Relaxed point defects in Sr11Mg24Sb24 (R-3)

Each is one defect in a periodic cell, named by the atoms that it adds and removes. Nearby atoms may have rearranged, and its site needn't be the most stable one. Unless it was free, the lattice is the bulk crystal's, which may come from another functional.

One Sr vacancy (Mg24Sb24Sr10), relaxed in r2SCAN:
58
Lattice="-8.1727 4.7185 7.8596 -8.1727 -4.7185 -7.8596 0 -9.4371 7.8596" pbc="T T T"
Mg -6.816 -7.093 -2.951
Mg -10.935 -4.714 -2.967
Mg -6.829 -2.296 -2.892
Sb -9.543 -7.075 -2.041
Sb -5.477 -4.719 -2.022
Sb -9.549 -2.391 -2.05
Sr -8.16 -9.468 0.004
Sr -4.086 -7.078 0
Sr -8.185 -4.688 -0.003
Sr -12.276 -2.334 -0.014
Sr -4.099 -2.334 -0.014
Sb -10.868 -9.436 2.024
Sb -6.802 -7.081 2.042
Sb -10.906 -4.706 2.013
Sb -2.733 -4.706 2.014
Sb -14.983 -2.373 2.027
Sb -6.808 -2.374 2.027
Sb -10.941 -0.012 2.011
Sb -2.766 -0.011 2.011
Sb -6.798 -11.763 2.052
Mg -9.517 -11.858 2.894
Mg -13.634 -4.711 2.941
Mg -5.46 -4.712 2.942
Mg -9.52 -2.312 2.871
Mg -1.348 -2.313 2.873
Mg -13.679 0.009 2.892
Mg -5.504 0.009 2.89
Mg -5.41 -9.442 2.968
Mg -9.53 -7.062 2.951
Mg -10.885 -4.725 4.918
Mg -2.711 -4.726 4.919
Mg -6.816 -2.375 4.908
Mg -10.935 0.005 4.892
Mg -10.842 -9.446 4.969
Mg -2.667 -9.446 4.968
Mg -14.998 -7.124 4.987
Mg -6.826 -7.125 4.988
Mg -6.828 2.421 4.966
Sb -13.58 -9.426 5.848
Sb -5.405 -9.425 5.849
Sb -9.537 -7.063 5.832
Sb -1.362 -7.064 5.832
Sb -13.613 -4.731 5.846
Sb -5.439 -4.731 5.847
Sb -9.543 -2.356 5.817
Sb -5.477 -0.001 5.836
Sb -9.548 2.326 5.808
Sr -12.247 -7.103 7.874
Sr -4.07 -7.103 7.873
Sr -8.16 -4.749 7.863
Sr -4.086 -2.359 7.86
Sr -8.185 0.031 7.855
Sb -6.796 -7.046 9.909
Sb -10.868 -4.718 9.882
Sb -6.803 -2.362 9.901
Mg -9.517 -7.141 10.751
Mg -5.41 -4.723 10.827
Mg -9.529 -2.344 10.811

One Mg vacancy (Mg23Sb24Sr11), relaxed in r2SCAN:
58
Lattice="-8.1727 4.7185 7.8596 -8.1727 -4.7185 -7.8596 0 -9.4371 7.8596" pbc="T T T"
Mg -6.8 -2.342 -2.974
Mg -6.776 -7.072 -2.929
Mg -10.903 -4.718 -2.936
Sb -9.464 -6.997 -1.983
Sb -5.411 -4.691 -1.998
Sb -9.533 -2.348 -2.042
Sr -8.174 -9.429 -0.055
Sr -12.174 -7.114 -0.081
Sr -4.083 -7.101 0.034
Sr -8.131 -4.673 0.024
Sr -12.309 -2.331 -0.018
Sr -4.08 -2.246 -0.033
Sr -8.164 -0.017 0
Sb -6.808 -11.791 1.999
Sb -10.851 -9.478 1.979
Sb -6.785 -7.065 2.031
Sb -10.88 -4.725 2.026
Sb -14.968 -2.366 2.048
Sb -10.895 -0.039 2.008
Sb -2.727 -0.038 2.026
Sb -6.755 -2.385 2.07
Sb -2.536 -4.965 2.676
Mg -9.496 -11.87 2.874
Mg -5.477 -9.46 2.914
Mg -9.523 -7.1 2.901
Mg -13.608 -4.696 2.925
Mg -9.517 -2.372 2.941
Mg -13.658 0.002 2.881
Mg -1.303 -2.333 3.02
Mg -5.419 0.01 2.962
Mg -5.386 -4.745 3.073
Mg -15.072 -7.049 4.832
Mg -10.947 -9.464 4.882
Mg -2.69 -9.325 4.855
Mg -6.814 -7.057 4.941
Mg -10.894 -4.729 4.931
Mg -10.886 0.048 4.914
Mg -6.807 -2.376 4.991
Mg -6.852 2.399 4.97
Sb -1.673 -6.495 5.233
Sb -13.684 -9.399 5.768
Sb -5.425 -9.411 5.818
Sb -9.557 -7.12 5.8
Sb -13.618 -4.741 5.836
Sb -9.565 2.428 5.838
Sb -5.484 -4.725 5.892
Sb -9.554 -2.336 5.862
Sb -5.471 0.014 5.861
Sr -12.33 -7.165 7.81
Sr -4.064 -7.063 7.823
Sr -8.176 -4.802 7.799
Sr -8.162 0.058 7.905
Sb -10.929 -4.849 9.796
Sb -6.673 -2.392 9.768
Sb -6.81 -7.104 9.882
Mg -9.328 -2.691 10.475
Mg -9.537 -7.135 10.806
Mg -5.409 -4.756 10.762

One Sb vacancy (Mg24Sb23Sr11), relaxed in r2SCAN:
58
Lattice="-8.1727 4.7185 7.8596 -8.1727 -4.7185 -7.8596 0 -9.4371 7.8596" pbc="T T T"
Mg -10.947 -4.735 -2.959
Mg -6.834 -7.127 -2.942
Mg -6.794 -2.35 -2.9
Sb -9.558 -7.058 -2.05
Sb -5.462 -4.713 -2.063
Sb -9.508 -2.359 -2.07
Sr -8.241 -9.375 -0.118
Sr -8.192 -4.72 -0.011
Sr -12.32 -2.354 -0.015
Sr -4.035 -2.336 -0.005
Sb -10.847 -9.438 1.999
Sb -6.814 -7.112 2.005
Sb -10.913 -4.728 2.026
Sb -2.734 -4.705 1.994
Sb -14.988 -2.386 2.037
Sb -6.822 -2.356 2.008
Sb -10.919 0.008 1.991
Sb -2.735 0.005 2.013
Mg -9.531 -7.069 2.92
Mg -5.442 -4.708 2.91
Mg -9.55 -2.371 2.919
Mg -1.348 -2.31 2.866
Mg -5.445 0.026 2.939
Mg -9.723 -11.836 2.964
Mg -5.348 -9.316 2.996
Mg -13.648 -4.736 2.954
Mg -13.547 -0.222 2.978
Mg -10.906 -9.417 4.923
Mg -6.804 -7.053 4.929
Mg -10.904 -4.714 4.93
Mg -2.72 -4.721 4.898
Mg -6.823 -2.35 4.918
Mg -10.862 0.033 4.931
Mg -2.616 -9.44 5.009
Mg -15.016 -7.146 4.982
Mg -6.836 2.417 4.993
Sb -13.584 -9.43 5.845
Sb -5.439 -9.44 5.81
Sb -9.508 -7.069 5.814
Sb -1.37 -7.043 5.838
Sb -5.452 -4.709 5.81
Sb -9.545 -2.361 5.817
Sb -5.474 0.004 5.842
Sb -9.532 2.342 5.842
Sb -13.627 -4.755 5.885
Sr -12.164 -7.107 7.768
Sr -4.114 -2.35 7.847
Sr -8.158 -9.419 7.866
Sr -4.052 -7.076 7.852
Sr -8.154 -4.707 7.866
Sr -12.24 -2.372 7.852
Sr -8.179 0.026 7.857
Sb -6.813 -7.068 9.891
Sb -10.9 -4.747 9.888
Sb -6.815 -2.377 9.902
Mg -9.528 -7.095 10.838
Mg -5.431 -4.727 10.825
Mg -9.546 -2.331 10.82
